Relaxed surfaces of Ni3Pd4 (C2/m)

Miller indices refer to the conventional cell with roughly a = 8.6 Å, b = 3.7 Å, c = 6.0 Å, beta = 97.7°. A slab's termination, or an adsorbate's site, needn't be the most stable one. Unless it was free, the lattice is the bulk crystal's, which may come from another functional.

A (31-1) slab (12 Ni and 16 Pd atoms, net moment 15.3 μB), relaxed in RPBE:
28
Lattice="7.112 0 0 -3.4729 6.2384 0 0 0 21.0107" pbc="T T F"
Pd 2.476 0.941 7.122
Pd 5.099 1.774 7.145
Pd -1.506 4.427 7.185
Pd 1.125 5.29 7.184
Ni 0.556 2.718 7.312
Ni 3.117 3.563 7.32
Ni 3.637 6.213 7.3
Ni 4.124 0.61 9.37
Pd -0.481 1.523 9.359
Pd 2.098 2.393 9.424
Ni 4.673 3.287 9.392
Ni 0.112 4.181 9.384
Pd -1.879 5.915 9.45
Pd 2.644 5.024 9.45
Ni 1.154 1.209 11.641
Pd 3.683 2.143 11.561
Pd -0.839 3.033 11.56
Ni 1.692 3.877 11.626
Ni 4.243 4.771 11.619
Pd -0.294 5.665 11.586
Pd 5.759 0.296 11.652
Ni 5.279 1.844 13.711
Ni -1.312 4.494 13.69
Ni 1.248 5.339 13.699
Pd 0.679 2.768 13.826
Pd 3.31 3.631 13.826
Pd 0.179 0.045 13.865
Pd 2.801 0.878 13.889

A (31-1) slab with H added as an adsorbate (1 H, 12 Ni and 16 Pd atoms, net moment 14.5 μB), relaxed in RPBE with the first 14 atoms held:
29
Lattice="7.112 0 0 -3.4729 6.2384 0 0 0 21.0107" pbc="T T F"
Pd 2.476 0.941 5.872
Pd 5.099 1.774 5.895
Pd -1.506 4.427 5.935
Pd 1.125 5.29 5.934
Ni 0.556 2.718 6.062
Ni 3.117 3.563 6.07
Ni 3.637 6.213 6.05
Ni 4.124 0.61 8.12
Pd -0.481 1.523 8.109
Ni 4.673 3.287 8.142
Ni 0.112 4.181 8.134
Pd 2.098 2.393 8.174
Pd 2.644 5.024 8.2
Pd -1.879 5.915 8.2
Pd 3.688 2.136 10.316
Pd -0.835 3.039 10.314
Pd -0.286 5.668 10.337
Pd 5.773 0.3 10.407
Ni 1.16 1.213 10.395
Ni 1.699 3.877 10.376
Ni 4.246 4.768 10.368
Ni 1.274 5.334 12.447
Ni 5.299 1.854 12.46
Ni -1.299 4.488 12.464
Pd 0.171 0.052 12.644
Pd 0.689 2.781 12.575
Pd 3.313 3.622 12.575
Pd 2.835 0.885 12.675
H -1.712 5.839 13.437

A (31-1) slab with H added as an adsorbate (1 H, 12 Ni and 16 Pd atoms, net moment 14.4 μB), relaxed in RPBE with the first 14 atoms held:
29
Lattice="7.112 0 0 -3.4729 6.2384 0 0 0 21.0107" pbc="T T F"
Pd 2.476 0.941 5.872
Pd 5.099 1.774 5.895
Pd -1.506 4.427 5.935
Pd 1.125 5.29 5.934
Ni 0.556 2.718 6.062
Ni 3.117 3.563 6.07
Ni 3.637 6.213 6.05
Ni 4.124 0.61 8.12
Pd -0.481 1.523 8.109
Ni 4.673 3.287 8.142
Ni 0.112 4.181 8.134
Pd 2.098 2.393 8.174
Pd 2.644 5.024 8.2
Pd -1.879 5.915 8.2
Pd 3.681 2.146 10.322
Pd -0.833 3.036 10.305
Pd -0.295 5.661 10.341
Pd 5.756 0.306 10.404
Ni 1.156 1.205 10.387
Ni 1.703 3.885 10.379
Ni 4.24 4.775 10.375
Ni 1.256 5.348 12.45
Ni 5.297 1.854 12.483
Ni -1.291 4.49 12.465
Pd 0.176 0.066 12.615
Pd 2.8 0.862 12.642
Pd 0.711 2.766 12.56
Pd 3.294 3.642 12.621
H 4.938 3.301 13.325
